Relaxed structures from a DFT study of interstitial H in amorphous In-Ga-Zn oxide (In:Ga:Zn = 1:1:2)

They can include metastable forms and reference structures, such as a clean host or a free molecule. Learned potentials proposed many of the starting structures, and made any amorphous part.

A periodic cell (Ga18HIn18O90Zn36, charge -1), relaxed in HSE06:
163
Lattice="12.7859 0 0 0 12.7859 0 0 0 12.7859" pbc="T T T"
O 3.888 8.174 0.044
O 12.244 4.525 0.088
O 11.037 7.523 0.08
Ga 12.667 8.404 0.201
In 4.807 10.025 0.246
Zn 11.151 11.436 0.375
O 4.983 12.11 0.408
O 12.734 10.253 0.456
Zn 8.498 3.147 0.599
O 2.833 5.435 0.573
O 6.87 9.597 0.642
In 11.495 2.317 0.652
O 9.744 10.17 0.743
Zn 7.231 7.588 0.794
O 8.025 12.546 0.857
O 6.659 2.602 0.992
In 10.419 5.547 0.961
In 0.928 5.464 1.285
Ga 8.128 10.788 1.329
O 1.471 12.704 1.309
O 11.193 0.312 1.375
Zn 6.398 0.622 1.464
O 0.747 7.563 1.547
Ga 1.292 10.9 1.508
In 4.373 6.53 1.598
O 3.062 10.384 1.568
O 10.075 3.516 1.684
O 8.915 6.969 1.694
Zn 10.036 8.548 1.72
O 0.238 2.507 2.081
O 11.824 5.61 2.502
Zn 4.141 11.867 2.475
O 4.684 4.699 2.626
O 6.209 7.314 2.555
Zn 6.204 3.532 2.852
In 1.458 1.076 3.064
O 1.558 4.691 3.146
O 8.091 10.147 3.118
O 5.558 0.214 3.198
Ga 10.988 0.393 3.155
Zn 7.855 6.227 3.187
Zn 12.4 7.296 3.193
O 0.964 10.285 3.221
O 3.188 2.182 3.252
Zn 12.407 3.855 3.31
O 7.846 4.369 3.349
O 3.172 7.321 3.26
O 11.129 8.709 3.31
O 4.997 10.178 3.438
Ga 3.264 3.969 3.461
In 3.011 9.333 3.465
Zn 9.498 3.456 3.559
O 9.572 1.417 3.672
O 10.827 11.44 3.875
In 6.469 8.771 3.967
Ga 12.125 10.066 4.012
O 2.874 12.505 4
O 12.468 0.861 4.193
Zn 2.084 6.19 4.383
Ga 9.165 10.789 4.43
Ga 4.291 1.163 4.516
O 5.567 2.609 4.564
O 11.038 3.921 4.667
Zn 6.112 11.623 4.686
O 8.055 7.388 4.796
O 0.308 6.694 4.983
O 3.133 4.682 5.242
O 8.163 12.194 5.168
Ga 8.866 1.07 5.315
O 2.903 9.669 5.52
Zn 11.55 5.529 5.551
O 6.768 9.944 5.67
O 12.509 9.643 5.764
Zn 3.047 11.584 5.777
O 8.136 2.647 5.874
O 5.094 7.432 5.872
O 4.885 12.499 5.894
Ga 12.181 1.045 5.977
O 3.349 1.715 6.107
Ga 6.358 3.113 6.102
Zn 9.34 8.12 6.124
O 9.69 10.057 6.063
Zn 6.988 6.561 6.172
Zn 4.502 5.601 6.254
O 10.385 1.282 6.47
O 6.319 4.867 6.604
Ga 3.758 8.496 6.625
O 10.954 7.189 6.707
In 0.338 7.92 6.683
Zn 9.65 3.374 6.75
O 0.549 2.179 6.874
In 2.542 3.387 6.923
O 0.018 12.38 6.856
Zn 8.422 11.286 7.077
O 11.028 4.535 7.234
O 2.323 7.474 7.187
In 11.617 10.787 7.208
Ga 6.516 9.254 7.352
O 7.728 7.813 7.542
In 4.392 0.658 7.72
O 5.746 2.347 7.746
O 1.062 4.656 7.719
O 2.721 11.931 7.79
O 7.848 0.258 7.856
O 4.781 9.272 7.937
Zn 1.327 0.652 8.029
O 3.785 4.897 7.987
In 12.362 3.331 8.318
O 10.185 11.544 8.44
O 7.33 10.439 8.473
In 9.77 0.837 8.583
In 11.021 6.127 8.569
O 0.328 9.91 8.574
O 2.856 1.956 8.685
O 9.146 2.949 8.676
In 2.142 6.051 8.774
O 0.069 7.141 8.767
In 7.211 2.279 9.141
Ga 1.735 11.039 9.149
O 11.62 1.538 9.204
Zn 5.177 4.902 9.274
Zn 7.823 7.183 9.368
Zn 4.622 10.387 9.533
Ga 7.259 12.04 9.478
O 5.337 12.328 9.564
O 9.45 6.14 9.814
Ga 12.572 8.662 9.834
O 0.916 12.539 9.848
O 6.191 6.326 9.935
O 11.554 4.38 9.956
O 10.803 8.947 10.13
O 8.18 0.811 10.242
Zn 10.033 10.726 10.243
Ga 3.055 2.693 10.34
O 2.816 10.14 10.272
O 3.221 6.784 10.383
O 1.853 4.102 10.506
Ga 12.213 0.508 10.605
In 9.551 3.877 10.6
O 7.277 3.72 10.655
O 4.5 3.805 10.831
O 8.248 11.174 10.885
O 5.457 9.461 11.025
Zn 5.139 7.459 11.225
H 6.005 1.393 11.322
Zn 0.135 3.864 11.254
Zn 9.912 7.617 11.29
O 0.706 8.277 11.346
Zn 2.636 8.465 11.322
O 10.903 12.214 11.324
O 8.02 7.809 11.353
Zn 7.363 9.604 11.402
Zn 4.798 0.253 11.497
O 3.181 1.348 11.567
Zn 3.196 5.21 11.568
Zn 7.253 5.611 11.556
O 0.071 1.782 11.818
Zn 8.954 0.336 11.979
Zn 5.916 2.95 11.962
O 9.789 2.232 12.057
O 8.942 4.927 12.351
Zn 1.672 0.942 12.554
O 5.906 6.335 12.762

A periodic cell (Ga18HIn18O90Zn36, charge -1), relaxed in r2SCAN:
163
Lattice="12.7859 0 0 0 12.7859 0 0 0 12.7859" pbc="T T T"
O 11.011 7.582 0.108
O 12.273 4.604 0.163
Ga 12.604 8.536 0.303
O 12.584 10.391 0.309
Zn 10.926 11.53 0.276
O 4.951 12.3 0.383
O 2.77 5.691 0.476
In 11.426 2.377 0.621
Zn 8.434 3.193 0.552
O 6.745 9.696 0.591
Zn 7.126 7.68 0.706
O 9.548 10.22 0.659
O 6.596 2.699 0.931
In 10.38 5.608 0.942
O 7.952 12.636 0.9
O 1.498 0.123 1.187
O 11.127 0.371 1.244
O 2.976 10.372 1.189
Ga 1.274 11.108 1.156
In 0.9 5.708 1.324
Zn 6.336 0.75 1.423
Ga 7.974 10.887 1.378
In 4.417 6.519 1.546
O 9.997 3.583 1.625
O 8.821 7.022 1.612
Zn 9.932 8.602 1.613
O 0.709 7.801 1.727
Zn 4.213 11.832 2.278
O 12.528 2.26 2.489
O 4.63 4.68 2.547
O 11.768 5.729 2.521
O 6.146 7.382 2.488
Zn 6.174 3.565 2.813
O 0.932 10.52 2.888
Ga 11.177 0.646 3.047
In 1.467 1.023 3.076
O 1.467 4.684 3.094
Zn 7.789 6.295 3.122
In 2.696 9.229 3.067
O 5.656 0.197 3.183
O 3.137 2.233 3.244
O 3.097 7.234 3.174
O 11.04 8.877 3.174
O 7.831 10.406 3.181
Zn 12.225 7.405 3.328
Ga 3.201 4.021 3.424
Zn 12.337 3.975 3.357
O 7.785 4.434 3.353
O 4.629 10.145 3.408
Zn 9.444 3.539 3.535
Ga 12.045 10.354 3.622
O 10.665 11.586 3.56
O 9.681 1.532 3.662
O 3.032 12.519 3.781
In 6.208 8.806 3.966
O 12.614 0.4 4.283
Ga 4.321 1.169 4.427
Zn 1.989 6.222 4.435
Ga 9.176 10.826 4.358
O 5.607 2.617 4.53
O 10.93 3.998 4.68
O 7.943 7.444 4.715
Zn 6.449 11.851 4.664
O 0.22 6.746 5.016
Zn 3.718 11.19 5.082
O 3.116 4.732 5.196
Ga 9.062 1.11 5.298
O 2.704 9.599 5.324
O 12.765 9.976 5.287
H 0.946 10.158 5.273
O 8.317 12.24 5.395
Zn 11.422 5.546 5.608
O 6.577 10.029 5.579
O 5.048 7.486 5.78
O 4.971 12.466 5.814
O 9.702 9.954 5.871
Ga 12.325 0.851 6.018
O 3.379 1.674 6.045
O 8.201 2.602 5.95
Ga 6.403 3.1 6.089
Zn 6.985 6.532 6.094
Zn 9.277 8.092 6.052
Zn 4.483 5.65 6.25
O 10.532 1.223 6.499
Ga 3.631 8.508 6.507
O 6.319 4.867 6.623
O 10.812 7.082 6.702
In 0.185 8.01 6.723
O 0.615 2.151 6.772
In 2.565 3.382 6.848
Zn 9.674 3.329 6.871
O 2.272 7.414 7.08
O 0.136 12.311 7.113
Ga 6.436 9.282 7.24
Zn 8.752 11.14 7.168
O 11.058 4.466 7.315
O 7.644 7.832 7.456
In 12.069 10.48 7.482
In 4.387 0.637 7.641
O 5.828 2.293 7.694
O 1.091 4.665 7.654
O 4.67 9.354 7.815
Zn 1.484 0.599 7.988
O 3.853 4.879 7.967
In 12.486 3.293 8.326
O 7.407 10.4 8.321
O 10.366 11.41 8.331
O 2.807 11.948 8.409
O 8.088 0.217 8.584
In 10.15 0.699 8.596
O 2.813 2.012 8.628
In 11.079 6.114 8.622
In 2.176 6.051 8.735
O 9.3 2.675 8.789
O 0.117 7.11 8.938
Zn 5.453 4.806 9.093
O 12.043 1.399 9.196
In 7.246 2.049 9.192
Zn 7.84 7.326 9.31
O 0.508 10.19 9.314
Zn 4.466 10.573 9.311
O 5.331 12.518 9.344
Ga 7.046 11.703 9.584
O 9.432 6.199 9.806
O 6.207 6.422 9.837
Ga 1.89 11.237 9.878
O 11.582 4.346 9.979
Ga 12.646 8.634 10.012
Ga 3.164 2.783 10.243
O 10.851 8.974 10.225
Zn 10.174 10.784 10.226
O 7.267 3.888 10.313
O 3.224 6.816 10.358
In 9.534 3.906 10.527
O 1.892 4.14 10.466
O 4.596 3.911 10.746
O 5.887 10.401 10.727
Ga 12.344 0.607 10.842
O 3.133 10.224 10.793
O 8.403 11.446 10.887
O 1.187 12.567 10.895
O 6.771 1.267 11.141
Zn 5.099 7.212 11.172
O 10.903 12.348 11.201
Zn 5.036 0.321 11.345
Zn 0.189 3.973 11.305
Zn 9.896 7.641 11.281
O 7.998 7.945 11.308
Zn 7.306 5.654 11.439
Zn 2.63 8.375 11.448
O 3.51 1.537 11.533
Zn 3.219 5.2 11.53
O 0.746 8.146 11.548
Zn 7.591 9.788 11.545
Zn 6.026 3.044 11.829
Zn 8.578 0.458 11.93
O 0.119 2.01 11.936
O 9.604 2.201 11.958
Zn 1.923 0.952 12.345
O 8.929 4.946 12.286
O 4.221 8.236 12.582
In 4.722 10.27 12.572
O 5.968 6.203 12.742

A periodic cell (Ga18HIn18O90Zn36, charge -1), relaxed in HSE06:
163
Lattice="12.7859 0 0 0 12.7859 0 0 0 12.7859" pbc="T T T"
O 11.007 7.578 0.092
O 12.287 4.616 0.17
Ga 12.608 8.515 0.276
O 12.614 10.368 0.322
Zn 10.96 11.511 0.288
O 4.962 12.274 0.393
O 2.785 5.685 0.484
In 11.408 2.344 0.633
Zn 8.443 3.207 0.555
O 6.755 9.694 0.581
Zn 7.124 7.68 0.715
O 9.567 10.216 0.671
O 6.606 2.694 0.94
In 10.396 5.608 0.937
O 7.954 12.623 0.902
O 1.51 0.09 1.193
O 2.999 10.353 1.206
Ga 1.298 11.074 1.178
O 11.133 0.354 1.268
In 0.911 5.694 1.315
Zn 6.35 0.744 1.435
Ga 7.99 10.877 1.361
O 10.017 3.581 1.618
In 4.417 6.508 1.557
O 8.827 7.02 1.609
Zn 9.948 8.593 1.615
O 0.692 7.762 1.691
Zn 4.232 11.84 2.286
O 12.544 2.249 2.473
O 11.76 5.722 2.518
O 6.131 7.397 2.49
O 4.618 4.684 2.57
Zn 6.17 3.571 2.822
O 0.958 10.479 2.897
Ga 11.195 0.637 3.064
In 1.474 1.016 3.062
O 1.464 4.691 3.085
Zn 7.79 6.302 3.12
In 2.748 9.24 3.093
O 5.663 0.21 3.199
O 3.081 7.244 3.158
O 11.06 8.875 3.174
O 7.865 10.394 3.167
O 3.12 2.235 3.262
Zn 12.325 3.965 3.331
O 7.795 4.436 3.317
Zn 12.24 7.395 3.305
Ga 3.186 4.02 3.433
O 4.658 10.159 3.411
Zn 9.449 3.539 3.527
Ga 12.072 10.334 3.635
O 10.706 11.58 3.591
O 9.699 1.525 3.659
O 3.04 12.53 3.783
In 6.264 8.852 3.924
O 12.633 0.439 4.298
Ga 4.315 1.179 4.438
Zn 1.974 6.225 4.42
Ga 9.195 10.835 4.35
O 5.6 2.618 4.541
O 10.934 3.999 4.673
O 7.924 7.459 4.704
Zn 6.457 11.885 4.69
O 0.212 6.763 5.024
Zn 3.733 11.208 5.087
O 3.079 4.722 5.202
Ga 9.075 1.118 5.29
O 2.732 9.61 5.322
O 0.015 9.986 5.291
H 0.982 10.139 5.27
O 8.336 12.247 5.383
Zn 11.436 5.539 5.605
O 6.561 10.039 5.567
O 5.012 7.47 5.801
O 4.974 12.493 5.826
O 8.212 2.609 5.928
O 9.685 9.941 5.854
Ga 12.334 0.857 6.036
Zn 9.264 8.082 6.046
O 3.376 1.681 6.066
Ga 6.419 3.11 6.082
Zn 6.925 6.586 6.091
Zn 4.473 5.625 6.224
O 10.537 1.23 6.494
Ga 3.623 8.511 6.519
O 6.311 4.878 6.561
O 10.787 7.058 6.701
In 0.141 8.029 6.724
O 0.622 2.143 6.81
Zn 9.671 3.338 6.877
In 2.565 3.382 6.872
O 2.236 7.46 7.101
O 0.136 12.32 7.132
Ga 6.425 9.31 7.234
Zn 8.771 11.117 7.159
O 11.076 4.457 7.316
O 7.622 7.858 7.454
In 12.082 10.492 7.499
In 4.423 0.67 7.644
O 5.858 2.316 7.697
O 1.101 4.64 7.701
O 4.669 9.364 7.814
Zn 1.546 0.586 7.943
O 3.831 4.895 7.955
In 12.478 3.288 8.341
O 7.392 10.44 8.299
O 10.368 11.436 8.318
O 2.828 11.932 8.411
O 8.083 0.253 8.612
In 10.12 0.72 8.569
O 2.857 2.005 8.635
In 11.066 6.098 8.614
In 2.163 6.08 8.708
O 9.272 2.703 8.783
O 0.089 7.098 8.931
Zn 5.377 4.825 9.126
O 11.963 1.43 9.217
In 7.241 2.073 9.216
Zn 7.83 7.303 9.293
O 0.503 10.193 9.324
Zn 4.449 10.608 9.296
O 5.337 12.539 9.328
Ga 7.044 11.726 9.578
O 9.428 6.197 9.79
O 6.205 6.398 9.841
Ga 1.88 11.243 9.873
O 11.567 4.339 9.981
Ga 12.63 8.631 9.992
O 10.845 8.98 10.218
Zn 10.174 10.797 10.212
Ga 3.16 2.748 10.268
O 3.208 6.785 10.347
O 7.29 3.866 10.384
In 9.537 3.893 10.541
O 1.88 4.076 10.51
O 5.867 10.441 10.726
Ga 12.315 0.607 10.827
O 4.587 3.885 10.752
O 3.12 10.239 10.791
O 1.177 12.612 10.828
O 8.396 11.439 10.875
O 6.756 1.254 11.139
Zn 5.098 7.191 11.178
O 10.917 12.319 11.225
Zn 0.161 3.948 11.315
Zn 9.885 7.648 11.267
O 7.986 7.948 11.28
Zn 5.029 0.305 11.356
Zn 7.321 5.658 11.45
Zn 2.633 8.378 11.414
Zn 3.178 5.179 11.527
O 0.744 8.15 11.518
Zn 7.557 9.785 11.519
O 3.499 1.509 11.557
Zn 6.024 3.03 11.845
Zn 8.559 0.45 11.93
O 0.081 1.987 11.951
O 9.601 2.193 11.963
Zn 1.884 0.933 12.339
O 8.96 4.955 12.286
O 4.222 8.245 12.552
In 4.721 10.264 12.57
O 5.969 6.207 12.75

A periodic cell (Ga18In18O90Zn36), relaxed in r2SCAN:
162
Lattice="12.7859 0 0 0 12.7859 0 0 0 12.7859" pbc="T T T"
O 12.233 4.591 0.02
O 5.925 6.301 0.031
O 11.008 7.546 0.067
Ga 12.657 8.4 0.19
In 4.862 10.237 0.181
Zn 11.081 11.445 0.264
O 2.886 5.58 0.545
O 12.649 10.239 0.463
In 11.511 2.261 0.593
Zn 8.473 3.115 0.616
O 4.902 12.297 0.553
O 6.861 9.637 0.71
Zn 7.22 7.628 0.807
O 9.661 10.202 0.756
In 10.43 5.545 0.934
O 6.627 2.62 1.007
O 7.941 12.578 1.027
In 0.947 5.45 1.247
O 1.47 12.682 1.152
O 11.142 0.287 1.324
Ga 1.27 10.891 1.434
O 0.745 7.558 1.541
O 3.046 10.328 1.493
Ga 8.098 10.831 1.496
Zn 6.311 0.683 1.558
O 10.089 3.458 1.62
In 4.455 6.457 1.68
O 8.907 6.975 1.681
Zn 10.039 8.56 1.679
O 0.293 2.576 1.968
O 11.819 5.575 2.496
Zn 4.101 11.884 2.47
O 6.238 7.293 2.584
O 4.723 4.636 2.658
In 1.434 1.068 2.902
Zn 6.248 3.506 2.923
Ga 10.887 0.333 3.095
O 1.606 4.694 3.116
Zn 7.903 6.217 3.196
Zn 12.373 7.269 3.181
O 0.939 10.308 3.175
O 5.544 0.216 3.304
O 3.177 2.153 3.252
Zn 12.475 3.828 3.282
O 3.224 7.324 3.253
O 11.105 8.688 3.289
O 7.994 10.24 3.264
O 7.904 4.343 3.38
In 2.959 9.348 3.429
Zn 9.582 3.451 3.524
Ga 3.283 3.933 3.484
O 4.953 10.185 3.472
O 9.478 1.389 3.637
O 10.754 11.427 3.921
O 2.819 12.473 3.949
O 12.391 0.914 4.03
Ga 12.096 10.063 3.969
In 6.367 8.713 4.067
Zn 2.098 6.202 4.34
Ga 4.239 1.139 4.524
O 5.48 2.647 4.649
O 11.127 3.811 4.646
Ga 9.098 10.802 4.589
Zn 6.043 11.573 4.709
O 8.063 7.367 4.817
O 0.311 6.631 4.942
O 3.173 4.715 5.24
Ga 8.836 1.119 5.303
O 2.878 9.645 5.518
O 8.194 12.222 5.497
Zn 11.554 5.438 5.55
O 12.554 9.62 5.715
O 6.754 9.962 5.711
Zn 3.037 11.542 5.724
Ga 12.082 1.204 5.795
O 5.143 7.478 5.835
O 4.821 12.509 5.9
O 8.069 2.635 5.972
O 3.148 1.652 6.098
Zn 9.386 8.084 6.111
O 9.708 10.009 6.145
Ga 6.304 3.139 6.179
Zn 7.06 6.522 6.215
Zn 4.513 5.671 6.274
O 10.339 1.354 6.469
O 0.487 2.347 6.633
In 0.349 7.866 6.632
Ga 3.768 8.504 6.63
O 12.751 12.504 6.644
O 6.321 4.892 6.734
O 10.979 7.12 6.664
Zn 9.515 3.392 6.902
In 2.544 3.483 6.901
In 11.689 10.833 7.118
O 2.354 7.442 7.161
Zn 1.526 0.752 7.309
O 10.949 4.499 7.257
Zn 8.5 11.303 7.29
Ga 6.55 9.239 7.381
O 7.759 7.804 7.569
In 4.349 0.7 7.724
O 1.02 4.745 7.698
O 5.719 2.369 7.798
O 2.611 11.969 7.759
O 3.816 4.925 7.994
O 4.808 9.227 7.976
In 12.403 3.322 8.283
O 10.22 11.564 8.364
O 7.35 10.414 8.547
O 7.919 0.28 8.609
In 9.969 0.837 8.559
O 2.762 2.023 8.618
In 11.047 6.137 8.585
O 0.063 7.253 8.749
O 0.271 10.137 8.66
O 9.143 2.785 8.808
In 2.153 6.065 8.803
O 11.866 1.439 9.098
Zn 5.333 4.809 9.192
Ga 1.723 11.207 9.243
In 7.135 2.119 9.297
Zn 7.825 7.272 9.426
O 5.144 12.423 9.364
Zn 4.557 10.422 9.477
Ga 6.94 11.816 9.734
Ga 12.549 8.781 9.821
O 11.555 4.354 9.933
O 9.456 6.182 9.854
O 6.19 6.356 9.948
O 10.761 9.015 10.117
O 2.82 10.095 10.164
Zn 10.083 10.824 10.217
Ga 3.09 2.676 10.291
O 3.203 6.757 10.421
O 7.249 3.821 10.539
O 1.895 4.106 10.495
O 1.155 12.454 10.467
Ga 12.331 0.517 10.623
In 9.526 3.923 10.595
O 4.57 3.771 10.793
O 5.799 10.578 10.999
O 8.367 11.499 10.961
O 6.672 1.126 11.16
Zn 0.166 3.84 11.233
Zn 5.072 7.251 11.224
Zn 2.6 8.489 11.245
O 11.011 12.216 11.23
Zn 9.895 7.68 11.281
O 7.992 7.994 11.333
O 0.685 8.309 11.322
Zn 4.923 0.19 11.454
O 3.381 1.373 11.533
Zn 3.241 5.13 11.574
Zn 7.224 5.567 11.581
Zn 7.559 9.819 11.593
O 0.105 1.847 11.802
Zn 5.98 2.922 11.944
Zn 8.522 0.439 12.046
O 9.592 2.132 11.959
Zn 1.786 0.619 12.211
O 8.902 4.91 12.372
O 4.135 8.404 12.435
